Relaxed structures: Pm-3m NbIr3(111) on Fm-3m Cu(111)

3 cells of NbIr3(111) on 13 of Cu(111), with [11-2] along [3-41]; the film is strained by −4.4% and −4.4% in the plane and +1.9% along its normal. The learned potential PET-MAD placed the film on the substrate, for up to three pairs of terminations. DFT then relaxed up to 6 Å on each side of the interface, with the rest of the substrate held and the rest of the film rigid, and the same atoms of each slab alone.

The interface (78 Cu, 54 Ir and 18 Nb atoms), relaxed in r2SCAN+rVV10:
150
Lattice="-2.5239 8.7432 0 -6.3098 -6.5574 0 0 0 38.4" pbc="T T F"
Cu -6.309 -3.648 7.263
Cu -3.785 -3.648 7.263
Cu -7.571 -1.462 7.263
Cu -5.047 -1.462 7.263
Cu -2.523 -1.462 7.263
Cu -6.309 0.724 7.263
Cu -3.785 0.724 7.263
Cu -1.261 0.724 7.263
Cu -7.571 2.909 7.263
Cu -5.047 2.909 7.263
Cu -2.523 2.909 7.263
Cu -3.785 5.095 7.263
Cu -2.523 7.281 7.263
Cu -6.31 -5.106 9.291
Cu -5.048 -2.92 9.291
Cu -6.31 -0.734 9.291
Cu -3.786 -0.734 9.291
Cu -1.262 -0.734 9.291
Cu -7.572 1.452 9.291
Cu -5.048 1.452 9.291
Cu -2.524 1.452 9.291
Cu -6.31 3.638 9.291
Cu -3.786 3.638 9.291
Cu -1.262 3.638 9.291
Cu -5.048 5.823 9.291
Cu -2.524 5.823 9.291
Cu -5.043 -4.369 11.323
Cu -6.305 -2.184 11.323
Cu -3.781 -2.184 11.323
Cu -7.567 0.002 11.323
Cu -5.043 0.002 11.323
Cu -2.519 0.002 11.323
Cu -8.829 2.188 11.323
Cu -6.305 2.188 11.323
Cu -3.781 2.188 11.323
Cu -1.257 2.188 11.323
Cu -5.043 4.374 11.323
Cu -2.519 4.374 11.323
Cu -3.781 6.559 11.323
Cu -6.311 -3.642 13.389
Cu -3.795 -3.635 13.366
Cu -7.564 -1.461 13.368
Cu -5.045 -1.436 13.371
Cu -2.526 -1.443 13.361
Cu -6.319 0.732 13.381
Cu -1.272 0.745 13.389
Cu -3.788 0.753 13.375
Cu -7.595 2.914 13.378
Cu -5.076 2.92 13.362
Cu -2.523 2.926 13.383
Cu -3.792 5.104 13.363
Cu -2.524 7.282 13.364
Cu -5.048 -2.86 15.414
Cu -6.299 -0.719 15.433
Cu -3.76 -0.664 15.409
Cu -1.23 -0.725 15.396
Cu -7.578 1.453 15.435
Cu -5.072 1.476 15.425
Cu -3.841 3.634 15.386
Cu -6.37 3.663 15.407
Cu -2.506 5.796 15.395
Cu -5.054 5.86 15.389
Cu -6.324 -5.087 15.48
Cu -2.532 1.495 15.465
Cu -1.255 3.648 15.451
Cu -3.738 -2.036 17.424
Cu -2.672 4.23 17.436
Cu -5.172 4.419 17.392
Cu -3.706 6.496 17.397
Cu -5.093 -4.173 17.498
Cu -6.393 -2.129 17.529
Cu -7.582 -0.054 17.468
Cu -5.04 0.028 17.488
Cu -2.34 -0.012 17.468
Cu -3.851 2.113 17.529
Cu -8.718 2.199 17.527
Cu -6.332 2.236 17.473
Cu -1.273 2.186 17.545
Ir -5.95 -0.844 19.748
Ir -6.562 -3.418 19.777
Ir -4.043 -2.717 19.8
Nb -3.44 -0.13 19.833
Ir -0.919 0.617 19.771
Ir -7.823 0.999 19.774
Ir -5.295 1.687 19.765
Ir -2.756 2.448 19.802
Nb -7.188 3.501 19.833
Ir -4.636 4.26 19.805
Nb -2.134 5.017 19.832
Ir -4.075 6.811 19.823
Nb -5.514 -2.304 21.943
Nb -2.993 7.894 21.945
Nb -4.254 2.791 21.953
Ir -6.142 -4.862 22.072
Ir -2.998 -1.582 22.093
Ir -7.404 -0.483 22.084
Ir -4.884 0.24 22.089
Ir -2.363 0.973 22.081
Ir -6.772 2.059 22.088
Ir -1.726 3.523 22.082
Ir -6.143 4.608 22.087
Ir -3.616 5.346 22.083
Ir -5.095 -3.764 24.346
Ir -6.985 -1.946 24.349
Ir -1.937 -0.489 24.347
Ir -5.721 3.153 24.349
Ir -3.202 3.88 24.35
Ir -4.467 -1.222 24.351
Nb -6.354 0.604 24.392
Ir -3.832 1.337 24.354
Nb -1.306 2.061 24.389
Ir -8.251 2.424 24.35
Nb -5.092 5.704 24.391
Ir -2.571 6.437 24.352
Ir -6.563 -3.403 26.647
Ir -4.04 -2.676 26.647
Ir -5.934 -0.854 26.648
Nb -3.409 -0.126 26.647
Ir -0.886 0.604 26.648
Ir -7.826 0.967 26.647
Ir -5.301 1.697 26.647
Ir -2.778 2.425 26.647
Nb -7.195 3.517 26.647
Ir -4.672 4.247 26.648
Nb -2.147 4.974 26.647
Ir -4.039 6.797 26.647
Ir -6.143 -4.862 28.922
Ir -2.987 -1.585 28.923
Ir -7.405 -0.491 28.922
Ir -4.881 0.238 28.922
Ir -2.357 0.966 28.922
Ir -6.773 2.058 28.923
Ir -1.726 3.516 28.923
Ir -6.143 4.609 28.922
Ir -3.619 5.338 28.922
Nb -5.513 -2.312 28.973
Nb -4.251 2.788 28.973
Nb -2.989 7.888 28.973
Ir -5.095 -3.755 31.159
Ir -6.965 -1.955 31.161
Ir -4.468 -1.238 31.156
Ir -1.917 -0.498 31.161
Nb -6.349 0.598 31.203
Ir -3.833 1.345 31.159
Nb -1.301 2.056 31.203
Ir -8.254 2.405 31.156
Ir -5.703 3.145 31.161
Ir -3.206 3.863 31.156
Nb -5.087 5.699 31.203
Ir -2.571 6.445 31.159

The strained slab of Pm-3m NbIr3(111) alone (54 Ir and 18 Nb atoms), relaxed in r2SCAN+rVV10:
72
Lattice="-2.5239 8.7432 0 -6.3098 -6.5574 0 0 0 25.6" pbc="T T F"
Ir -6.572 -3.403 7.088
Ir -4.079 -2.683 7.096
Ir -5.949 -0.883 7.088
Nb -3.432 -0.137 7.087
Ir -0.901 0.574 7.088
Ir -7.864 0.96 7.096
Ir -5.31 1.698 7.088
Ir -2.817 2.417 7.096
Nb -7.217 3.506 7.087
Ir -4.687 4.217 7.088
Nb -2.17 4.963 7.087
Ir -4.048 6.798 7.088
Nb -5.529 -2.324 9.238
Nb -4.267 2.776 9.238
Nb -3.005 7.876 9.238
Ir -6.159 -4.874 9.379
Ir -3.002 -1.598 9.369
Ir -7.418 -0.502 9.369
Ir -4.897 0.226 9.379
Ir -2.37 0.955 9.369
Ir -6.787 2.045 9.369
Ir -1.74 3.502 9.369
Ir -6.156 4.598 9.369
Ir -3.635 5.326 9.379
Ir -5.107 -3.777 11.627
Ir -6.998 -1.96 11.632
Ir -4.479 -1.235 11.627
Ir -1.95 -0.503 11.632
Ir -3.845 1.323 11.627
Ir -8.264 2.408 11.627
Ir -5.736 3.14 11.632
Ir -3.217 3.865 11.627
Ir -2.583 6.423 11.627
Nb -6.368 0.59 11.662
Nb -1.32 2.047 11.662
Nb -5.106 5.69 11.662
Ir -6.576 -3.417 13.931
Ir -4.053 -2.689 13.93
Ir -5.946 -0.867 13.932
Nb -3.421 -0.14 13.931
Ir -0.899 0.59 13.932
Ir -7.839 0.954 13.93
Ir -5.314 1.683 13.931
Ir -2.791 2.411 13.93
Nb -7.207 3.503 13.931
Ir -4.684 4.233 13.932
Nb -2.16 4.961 13.931
Ir -4.052 6.784 13.931
Ir -6.156 -4.875 16.206
Ir -3 -1.598 16.206
Ir -7.417 -0.505 16.206
Ir -4.894 0.225 16.206
Ir -2.369 0.953 16.206
Ir -6.786 2.045 16.206
Ir -1.738 3.502 16.206
Ir -6.155 4.596 16.206
Ir -3.632 5.325 16.206
Nb -5.525 -2.326 16.257
Nb -4.264 2.775 16.257
Nb -3.002 7.875 16.257
Ir -5.108 -3.769 18.443
Ir -6.978 -1.969 18.444
Ir -4.48 -1.251 18.44
Ir -1.93 -0.511 18.444
Ir -3.846 1.331 18.443
Ir -8.266 2.392 18.44
Ir -5.716 3.132 18.444
Ir -3.218 3.849 18.44
Ir -2.584 6.432 18.443
Nb -6.362 0.585 18.487
Nb -1.314 2.042 18.487
Nb -5.1 5.685 18.487
